Relaxed structures from a DFT study of Cr on Ga's site at the threading mixed (a+c) dislocation in GaN (P63mc)

They can include metastable forms and reference structures, such as a clean host or a free molecule. Learned potentials proposed many of the starting structures, and made any amorphous part.

The defect in the dipole's cell (CrGa335N336, charge +1, net moment 2 μB), relaxed in r2SCAN:
672
Lattice="19.2073 -19.3712 2.4399 18.9034 19.3712 -3.2153 0 0 10.3674" pbc="T T T"
N 21.714 9.221 -1.776
N 16.963 11.988 -1.841
N 23.343 12.003 -1.795
N 15.469 14.834 -1.776
N 20.177 11.986 -1.749
N 18.732 14.766 -1.646
N 21.926 14.767 -1.632
Ga 28.033 7.472 -1.525
Ga 13.684 10.147 -1.518
Ga 15.298 7.279 -1.363
Ga 26.45 10.178 -1.382
N 20.623 17.538 -1.428
N 17.438 17.567 -1.441
Ga 16.902 10.11 -1.255
Ga 15.351 12.937 -1.282
Ga 24.907 7.439 -1.213
Ga 23.301 10.168 -1.183
Ga 24.943 12.926 -1.189
Ga 26.604 4.736 -1.147
Ga 18.548 7.347 -1.132
Ga 21.754 7.396 -1.087
Ga 20.119 10.135 -1.142
Ga 18.584 12.897 -1.113
Ga 21.782 12.912 -1.086
Ga 17.157 15.693 -0.993
Ga 20.327 4.616 -0.913
Ga 23.495 4.664 -0.948
Ga 20.366 15.674 -0.932
Ga 28.563 2.107 -0.805
Ga 25.431 1.941 -0.716
Ga 19.076 18.449 -0.712
Ga 35.324 0.955 -0.642
Ga 32.202 1.208 -0.637
Ga 19.135 1.824 -0.622
Ga 22.287 1.876 -0.637
Ga 27.287 -0.754 -0.405
N 32.55 4.766 -0.414
Ga 21.049 -0.922 -0.294
Ga 24.197 -0.876 -0.331
N 7.076 4.648 -0.268
Ga 12.849 0.537 -0.123
Ga 34.152 3.759 -0.136
N 10.352 4.576 -0.096
Ga 26.191 -3.619 0.05
Ga 9.88 0.844 0.036
Ga 6.728 0.917 0.043
N 8.864 7.407 -0.038
Ga 29.416 -3.51 0.147
Ga 3.561 0.922 0.053
N 10.535 10.224 0.146
N 31.287 -4.386 0.202
N 29.543 4.821 0.24
N 12.12 7.319 0.248
Ga 16.797 -3.799 0.316
Ga 5.439 3.7 0.27
Ga 8.65 3.666 0.343
Ga 28.018 -6.363 0.422
N 13.722 4.399 0.422
N 27.976 7.488 0.412
Ga 7.209 6.475 0.47
N 13.739 10.145 0.455
Ga 11.925 3.571 0.571
N 15.333 7.266 0.61
N 26.406 10.196 0.561
N 12.209 -4.764 0.72
Ga 31.172 4.092 0.685
Ga 10.425 6.411 0.663
N 24.885 7.433 0.732
N 16.925 10.11 0.711
N 15.4 12.951 0.691
Ga 15.405 -6.585 0.827
Ga 31.281 -6.284 0.78
N 26.58 4.714 0.792
N 18.566 7.327 0.83
N 20.118 10.136 0.815
N 23.279 10.176 0.767
N 18.587 12.914 0.847
N 24.899 12.955 0.759
N 10.649 -7.428 0.872
N 17.125 4.498 0.933
Ga 29.602 6.632 0.86
N 21.754 7.383 0.866
Ga 12.085 9.193 0.906
N 21.757 12.934 0.868
N 33.439 -1.676 0.973
N 20.354 4.584 1.047
N 23.505 4.641 1
Ga 13.675 6.278 1.04
Ga 28.019 9.293 1.045
N 17.178 15.726 0.969
N 20.342 15.708 1.024
N 28.634 2.044 1.132
Ga 13.758 11.98 1.128
N 7.554 -7.375 1.227
Ga 13.853 -4.056 1.182
Ga 33.077 -3.56 1.245
N 25.467 1.914 1.239
Ga 15.297 9.145 1.217
N 19.045 18.492 1.242
Ga 12.283 -6.576 1.325
N 9.229 -4.658 1.261
N 35.334 1.018 1.32
N 32.22 1.334 1.292
N 19.163 1.78 1.336
N 22.32 1.845 1.319
Ga 26.495 6.556 1.296
Ga 24.879 9.264 1.332
N 30.248 -0.472 1.358
N 16.009 1.635 1.355
Ga 28.173 3.867 1.383
Ga 16.957 6.388 1.416
Ga 18.522 9.191 1.416
Ga 16.965 11.961 1.377
Ga 23.348 12 1.439
Ga 15.553 14.778 1.441
Ga 10.696 -9.228 1.485
N 6.162 -4.598 1.493
N 27.291 -0.759 1.521
Ga 23.364 6.496 1.511
Ga 21.721 9.232 1.455
Ga 20.173 11.975 1.478
N 11.201 -1.98 1.562
N 24.224 -0.903 1.623
Ga 15.596 3.507 1.59
Ga 20.189 6.452 1.551
Ga 18.74 14.74 1.578
Ga 21.918 14.751 1.598
N 8.056 -1.842 1.683
N 14.763 -1.368 1.704
N 17.902 -1.059 1.724
N 21.076 -0.96 1.662
Ga 35.118 -0.872 1.731
Ga 18.804 3.651 1.746
Ga 25.113 3.766 1.663
Ga 9.168 -6.495 1.771
Ga 10.834 -3.818 1.845
N 4.893 -1.825 1.761
Ga 32.081 -0.59 1.83
N 12.832 0.57 1.807
Ga 21.985 3.708 1.764
N 34.13 3.85 1.799
Ga 17.443 17.533 1.788
Ga 20.609 17.515 1.8
N 19.879 -3.75 2.024
N 23.032 -3.703 1.954
N 26.218 -3.636 2.012
N 29.289 -3.315 2.025
N 3.586 0.947 2.008
N 6.752 0.945 1.998
N 9.894 0.887 1.987
Ga 23.952 0.972 2.035
Ga 27.115 1.108 1.968
Ga 30.357 1.537 2.006
N 23.063 -14.719 2.129
Ga 7.77 -3.701 2.131
Ga 17.666 0.828 2.106
Ga 20.797 0.915 2.077
Ga 33.832 1.997 2.121
N 19.887 -14.725 2.187
N 21.633 -6.484 2.197
N 24.832 -6.439 2.194
Cr 28.934 -1.553 2.157
N 5.465 3.725 2.228
N 21.627 -11.977 2.273
N 24.831 -11.955 2.268
N 23.277 -9.215 2.274
N 16.777 -3.884 2.253
Ga 4.634 -3.685 2.254
Ga 14.654 0.575 2.252
N 8.681 3.703 2.305
N 16.758 -14.675 2.365
N 18.466 -11.976 2.423
N 20.096 -9.248 2.36
N 26.503 -9.166 2.353
N 18.481 -6.54 2.372
N 28.092 -6.324 2.395
Ga 19.552 -1.883 2.441
Ga 22.706 -1.831 2.383
Ga 25.854 -1.758 2.369
Ga 12.878 -1.398 2.406
Ga 9.705 -0.999 2.386
N 7.233 6.495 2.43
Ga 19.598 -18.456 2.521
Ga 16.392 -2.037 2.533
Ga 3.344 -0.92 2.49
Ga 6.519 -0.925 2.452
N 11.958 3.597 2.529
N 31.053 3.766 2.501
N 16.939 -9.26 2.611
N 10.462 6.431 2.63
Ga 21.469 -15.683 2.723
N 15.33 -11.942 2.733
Ga 21.497 -4.618 2.696
Ga 24.671 -4.562 2.688
Ga 11.562 1.699 2.721
Ga 2.037 1.848 2.732
Ga 8.382 1.82 2.732
Ga 5.207 1.855 2.715
Ga 18.325 -15.684 2.826
N 15.347 -6.561 2.766
N 31.396 -6.316 2.781
Ga 27.958 -4.394 2.849
Ga 32.671 4.69 2.832
N 29.544 6.564 2.795
Ga 20.06 -12.92 2.937
Ga 23.223 -12.901 2.86
Ga 21.703 -10.149 2.943
Ga 24.885 -10.108 2.93
Ga 23.252 -7.36 2.858
Ga 26.465 -7.288 2.934
Ga 18.394 -4.684 2.858
N 12.126 9.187 2.878
N 13.791 -9.237 2.997
Ga 20.097 -7.41 2.952
N 13.734 -3.78 3
Ga 7.096 4.618 2.953
N 13.736 6.289 3.018
N 27.972 9.261 2.985
Ga 18.554 -10.167 3.112
Ga 28.09 -10.103 3.068
Ga 10.356 4.529 3.116
N 13.773 12.008 3.097
Ga 16.932 -12.896 3.161
N 12.204 -11.888 3.177
Ga 16.975 -7.441 3.229
Ga 29.696 -7.26 3.203
N 33.21 -3.544 3.228
N 26.446 6.506 3.239
Ga 8.85 7.382 3.177
N 15.329 9.145 3.187
N 12.221 -6.523 3.265
Ga 15.324 -4.721 3.326
N 28.092 3.761 3.322
N 24.855 9.245 3.278
N 16.985 11.973 3.342
Ga 15.416 -10.143 3.433
N 10.641 -9.199 3.426
N 16.985 6.369 3.381
N 18.538 9.186 3.377
N 21.716 9.221 3.408
Ga 10.499 10.183 3.356
N 20.186 11.982 3.434
N 23.346 12.002 3.389
N 15.544 14.808 3.407
N 15.537 3.515 3.529
Ga 29.677 4.774 3.467
N 20.182 6.428 3.507
N 23.334 6.466 3.46
Ga 12.081 7.284 3.458
N 18.756 14.76 3.539
Ga 13.826 -12.803 3.566
Ga 31.728 -4.637 3.628
N 25.05 3.722 3.608
N 21.935 14.766 3.551
Ga 13.846 -7.44 3.661
N 9.11 -6.456 3.714
N 35.113 -0.828 3.684
N 32.105 -0.592 3.744
N 18.765 3.619 3.704
N 21.939 3.666 3.718
Ga 13.759 4.408 3.658
Ga 28.035 7.472 3.655
Ga 13.705 10.115 3.68
N 17.462 17.559 3.747
N 10.741 -3.736 3.78
Ga 15.304 7.268 3.824
Ga 26.451 10.178 3.801
N 20.633 17.537 3.757
Ga 12.27 -10.096 3.852
N 28.77 -1.388 3.899
N 27.036 1.089 3.925
N 30.302 1.353 3.943
Ga 16.912 10.1 3.932
Ga 15.383 12.917 3.911
Ga 12.356 -4.722 3.966
N 20.747 0.865 4.03
N 23.893 0.922 3.992
Ga 26.61 4.737 4.033
Ga 24.909 7.44 3.97
Ga 20.123 10.133 4.043
Ga 23.303 10.168 4.001
Ga 24.945 12.926 3.995
Ga 10.714 -7.406 4.117
N 7.706 -3.653 4.076
N 17.62 0.787 4.055
N 33.807 2.071 4.081
Ga 17.083 4.547 4.148
Ga 18.551 7.344 4.053
Ga 21.754 7.397 4.097
Ga 18.596 12.892 4.073
Ga 21.786 12.911 4.099
N 4.587 -3.646 4.205
Ga 33.483 -1.74 4.225
N 14.617 0.547 4.185
Ga 23.492 4.672 4.237
Ga 17.189 15.685 4.204
N 22.66 -1.883 4.338
N 25.806 -1.807 4.326
N 12.827 -1.328 4.342
N 9.648 -0.948 4.345
Ga 20.328 4.616 4.272
Ga 20.377 15.673 4.254
N 19.506 -1.938 4.395
N 3.298 -0.878 4.444
N 6.463 -0.879 4.408
Ga 28.607 2.096 4.371
N 19.618 -18.422 4.477
Ga 7.58 -7.374 4.468
Ga 9.259 -4.684 4.504
N 16.392 -2.115 4.483
Ga 30.317 -0.617 4.506
Ga 35.326 0.958 4.539
Ga 32.163 1.231 4.549
Ga 22.286 1.879 4.547
Ga 25.419 1.974 4.477
Ga 19.085 18.447 4.474
N 21.471 -4.655 4.65
Ga 15.986 1.709 4.579
Ga 19.136 1.824 4.562
N 21.488 -15.658 4.677
Ga 6.16 -4.614 4.728
N 24.707 -4.587 4.651
N 11.501 1.782 4.679
N 1.988 1.888 4.686
N 5.163 1.894 4.67
N 8.343 1.868 4.688
N 18.332 -15.648 4.776
N 23.236 -12.882 4.814
N 23.248 -7.368 4.814
N 18.328 -4.739 4.803
Ga 11.15 -2.069 4.795
Ga 27.276 -0.685 4.778
N 32.595 4.818 4.764
N 20.056 -12.901 4.887
N 21.695 -10.143 4.894
N 24.899 -10.101 4.888
N 20.061 -7.425 4.9
N 26.499 -7.293 4.896
N 28.127 -4.405 4.851
Ga 8.028 -1.877 4.909
Ga 14.737 -1.285 4.942
Ga 17.884 -0.997 4.946
Ga 21.053 -0.921 4.89
Ga 24.196 -0.864 4.856
N 7.076 4.643 4.915
N 28.119 -10.104 5.034
Ga 4.87 -1.848 4.989
Ga 34.163 3.768 5.044
N 16.907 -12.869 5.103
N 18.524 -10.163 5.057
Ga 12.85 0.536 5.061
N 10.354 4.572 5.088
N 8.862 7.394 5.144
Ga 18.081 -17.514 5.234
N 16.912 -7.468 5.172
N 29.761 -7.287 5.174
Ga 23.04 -3.665 5.178
Ga 26.296 -3.583 5.22
Ga 9.881 0.843 5.22
Ga 3.563 0.922 5.236
Ga 6.729 0.916 5.227
N 15.212 -4.81 5.263
Ga 19.877 -3.708 5.255
N 10.53 10.191 5.327
Ga 19.946 -14.757 5.42
Ga 23.102 -14.746 5.356
N 15.363 -10.157 5.373
Ga 21.64 -6.455 5.428
Ga 24.831 -6.406 5.42
N 29.521 4.841 5.412
N 12.122 7.311 5.432
N 13.762 -12.841 5.505
Ga 21.662 -11.985 5.505
Ga 24.842 -11.964 5.491
Ga 23.287 -9.202 5.503
N 31.541 -4.504 5.503
Ga 16.804 -3.798 5.499
Ga 5.439 3.698 5.453
Ga 8.651 3.664 5.526
Ga 16.85 -14.714 5.609
Ga 20.127 -9.236 5.596
Ga 26.493 -9.165 5.568
N 13.774 -7.473 5.6
Ga 18.507 -6.508 5.611
Ga 28.086 -6.327 5.581
N 13.726 4.396 5.608
N 27.968 7.495 5.596
N 13.736 10.149 5.649
Ga 18.526 -11.988 5.662
Ga 29.837 -3.58 5.747
Ga 7.207 6.469 5.654
N 26.403 10.199 5.745
N 12.209 -10.126 5.792
Ga 11.927 3.569 5.755
Ga 31.184 4.209 5.802
Ga 10.426 6.406 5.847
N 15.334 7.267 5.796
Ga 16.992 -9.264 5.851
N 12.212 -4.763 5.903
N 24.887 7.43 5.916
N 16.924 10.112 5.896
N 15.385 12.946 5.874
N 24.896 12.957 5.943
Ga 15.403 -11.969 5.971
Ga 15.408 -6.583 6.01
Ga 31.346 -6.414 6.039
N 26.583 4.703 5.976
Ga 29.593 6.648 6.041
N 18.567 7.327 6.015
N 20.118 10.136 6
N 23.279 10.176 5.951
N 18.58 12.913 6.031
N 10.65 -7.426 6.056
N 17.127 4.498 6.118
N 21.757 7.381 6.051
Ga 12.087 9.186 6.09
N 21.754 12.934 6.052
Ga 13.851 -9.261 6.241
N 33.507 -1.7 6.175
N 30.402 -1.501 6.212
N 20.358 4.583 6.231
N 23.515 4.632 6.188
Ga 13.676 6.276 6.225
Ga 28.016 9.299 6.229
N 17.136 15.715 6.163
N 20.328 15.706 6.21
N 28.71 2.014 6.334
Ga 13.718 12.018 6.318
Ga 12.276 -11.919 6.42
N 7.556 -7.375 6.41
N 9.231 -4.657 6.444
Ga 13.855 -4.055 6.364
N 25.506 1.888 6.438
Ga 15.291 9.152 6.401
N 19.03 18.488 6.428
Ga 12.284 -6.574 6.509
Ga 33.198 -3.584 6.483
N 35.331 1.001 6.498
N 32.119 1.183 6.503
N 16.011 1.635 6.539
N 19.169 1.78 6.521
N 22.334 1.84 6.505
Ga 26.495 6.55 6.479
Ga 24.879 9.262 6.515
Ga 28.173 3.849 6.554
Ga 16.957 6.39 6.6
Ga 18.519 9.193 6.601
Ga 21.72 9.231 6.639
Ga 16.951 11.968 6.561
Ga 23.345 12.001 6.623
Ga 15.461 14.779 6.622
Ga 10.696 -9.226 6.668
N 6.166 -4.598 6.676
N 11.203 -1.979 6.746
N 27.412 -0.849 6.743
Ga 20.19 6.451 6.735
Ga 23.367 6.491 6.695
Ga 20.168 11.977 6.662
N 21.087 -0.962 6.847
N 24.25 -0.913 6.811
Ga 15.595 3.507 6.772
Ga 18.714 14.741 6.761
Ga 21.91 14.751 6.781
N 4.897 -1.825 6.945
N 8.058 -1.842 6.866
N 14.765 -1.367 6.888
N 17.907 -1.058 6.907
Ga 35.134 -0.884 6.921
Ga 18.806 3.65 6.93
Ga 21.99 3.704 6.948
Ga 25.125 3.748 6.852
Ga 9.169 -6.494 6.954
Ga 10.836 -3.817 7.028
Ga 31.986 -0.75 6.979
N 12.833 0.571 6.991
N 34.104 3.798 6.977
Ga 17.416 17.527 6.968
Ga 20.598 17.514 6.983
N 23.054 -3.705 7.135
Ga 27.182 1.051 7.143
N 18.029 -17.465 7.188
N 19.888 -3.748 7.206
N 26.286 -3.672 7.181
N 3.586 0.947 7.192
N 6.753 0.946 7.182
N 9.895 0.887 7.171
Ga 23.972 0.963 7.22
N 23.063 -14.722 7.311
Ga 7.772 -3.701 7.314
Ga 17.669 0.829 7.289
Ga 20.806 0.913 7.261
Ga 30.472 1.907 7.287
Ga 33.802 1.928 7.279
N 19.89 -14.723 7.37
N 24.826 -11.966 7.449
N 21.635 -6.484 7.38
N 24.833 -6.451 7.378
N 16.781 -3.881 7.436
Ga 4.638 -3.685 7.439
Ga 14.655 0.576 7.435
N 5.463 3.724 7.412
N 21.628 -11.978 7.457
N 20.097 -9.246 7.543
N 23.275 -9.218 7.457
N 26.49 -9.204 7.529
N 28.066 -6.45 7.541
Ga 25.884 -1.78 7.536
Ga 29.006 -1.782 7.517
N 8.681 3.703 7.489
N 16.771 -14.666 7.554
N 18.471 -11.972 7.607
N 18.484 -6.536 7.554
N 29.592 -3.754 7.637
Ga 19.558 -1.883 7.624
Ga 22.72 -1.833 7.568
Ga 12.88 -1.398 7.59
Ga 9.706 -0.999 7.57
Ga 6.521 -0.925 7.637
N 31.041 3.786 7.62
N 7.231 6.493 7.614
Ga 19.601 -18.454 7.705
Ga 16.395 -2.036 7.716
Ga 3.348 -0.92 7.675
N 11.958 3.598 7.713
N 16.945 -9.251 7.793
N 10.461 6.431 7.814
Ga 21.47 -15.684 7.907
N 15.345 -11.923 7.913
N 15.349 -6.557 7.949
Ga 21.505 -4.617 7.877
Ga 24.687 -4.572 7.862
Ga 11.563 1.699 7.905
Ga 2.036 1.847 7.916
Ga 8.382 1.82 7.915
Ga 5.207 1.854 7.899
Ga 18.331 -15.683 8.011
Ga 23.221 -12.906 8.043
Ga 23.247 -7.363 8.041
N 31.367 -6.361 7.987
Ga 18.399 -4.681 8.041
Ga 27.907 -4.582 8.04
Ga 32.685 4.666 8.026
N 29.543 6.558 7.978
Ga 20.061 -12.92 8.121
Ga 21.701 -10.15 8.126
Ga 24.875 -10.126 8.113
Ga 20.097 -7.408 8.136
Ga 26.443 -7.343 8.116
Ga 7.095 4.617 8.137
N 12.116 9.195 8.062
N 13.793 -9.233 8.181
N 13.735 -3.778 8.183
N 13.733 6.294 8.202
N 27.972 9.259 8.169
Ga 16.938 -12.891 8.345
Ga 18.556 -10.164 8.296
Ga 28.084 -10.121 8.253
Ga 10.356 4.53 8.3
N 13.721 12.057 8.289
N 12.207 -11.882 8.363
Ga 16.978 -7.435 8.413
Ga 29.681 -7.302 8.392
N 12.221 -6.521 8.448
N 33.111 -3.57 8.425
N 26.445 6.503 8.422
Ga 8.849 7.381 8.362
N 15.314 9.163 8.371
Ga 15.326 -4.718 8.509
N 28.088 3.756 8.497
N 24.854 9.244 8.461
Ga 10.491 10.193 8.54
Ga 15.423 -10.13 8.617
N 10.639 -9.196 8.61
Ga 31.342 -4.469 8.609
N 16.98 6.375 8.565
N 23.335 6.46 8.645
Ga 12.078 7.291 8.641
N 18.53 9.192 8.561
N 15.535 3.518 8.712
Ga 29.66 4.787 8.677
N 20.18 6.429 8.691
Ga 13.847 -12.766 8.753
Ga 13.847 -7.436 8.844
N 25.058 3.701 8.796
Ga 13.757 4.411 8.841
N 9.108 -6.455 8.898
N 35.077 -0.835 8.875
N 32.01 -0.618 8.924
N 18.764 3.62 8.888
N 21.94 3.662 8.901
Ga 12.27 -10.089 9.035
N 10.74 -3.735 8.964
Ga 12.357 -4.72 9.149
N 27.062 1.011 9.089
N 30.279 1.388 9.113
N 17.618 0.787 9.238
N 20.746 0.863 9.213
N 23.893 0.908 9.174
N 33.814 2.059 9.228
Ga 10.713 -7.403 9.301
N 7.703 -3.652 9.26
Ga 17.08 4.55 9.33
N 4.581 -3.645 9.39
Ga 33.424 -1.757 9.373
N 28.908 -1.714 9.438
N 14.616 0.547 9.368
N 22.653 -1.888 9.521
N 25.799 -1.841 9.487
N 12.825 -1.327 9.526
N 9.646 -0.948 9.529
N 19.501 -1.939 9.578
N 3.291 -0.879 9.629
N 6.46 -0.879 9.592
N 19.616 -18.424 9.662
Ga 7.578 -7.372 9.652
Ga 9.258 -4.682 9.688
N 16.389 -2.115 9.666
N 21.445 -4.662 9.83
N 24.638 -4.61 9.822
Ga 30.267 -0.486 9.8
Ga 15.985 1.71 9.761
N 21.484 -15.66 9.861
Ga 6.156 -4.613 9.912
N 11.499 1.783 9.863
N 1.985 1.888 9.87
N 5.162 1.895 9.854
N 8.342 1.87 9.872
N 18.325 -15.656 9.961
N 23.23 -12.888 9.998
N 23.227 -7.381 9.996
N 18.318 -4.742 9.986
N 27.863 -4.563 9.978
Ga 11.149 -2.068 9.979
N 20.049 -12.906 10.071
N 21.686 -10.15 10.078
N 24.886 -10.116 10.072
N 20.051 -7.432 10.084
N 26.455 -7.337 10.085
Ga 8.025 -1.876 10.093
Ga 14.735 -1.285 10.125
Ga 17.881 -0.997 10.129
N 18.516 -10.172 10.242
N 28.111 -10.108 10.22
Ga 4.865 -1.848 10.173
N 16.895 -12.888 10.289
Ga 18.075 -17.52 10.418
N 16.906 -7.474 10.356
N 29.71 -7.282 10.368
N 15.207 -4.812 10.446
Ga 19.863 -3.71 10.439
Ga 23.005 -3.673 10.364
Ga 23.099 -14.749 10.541
Ga 19.94 -14.761 10.605
N 15.358 -10.168 10.559
Ga 21.627 -6.46 10.612
Ga 24.804 -6.422 10.602
N 13.754 -12.866 10.693
Ga 21.656 -11.991 10.689
Ga 24.837 -11.973 10.676
Ga 23.278 -9.211 10.687
Ga 16.831 -14.739 10.788
Ga 18.516 -11.999 10.845
Ga 20.12 -9.242 10.78
Ga 26.476 -9.185 10.756
N 13.771 -7.476 10.784
Ga 18.501 -6.511 10.796
N 12.208 -10.132 10.974
Ga 16.987 -9.27 11.036
Ga 15.398 -11.98 11.16
Ga 13.849 -9.264 11.426
Ga 12.275 -11.922 11.606
N 18.026 -17.469 12.372
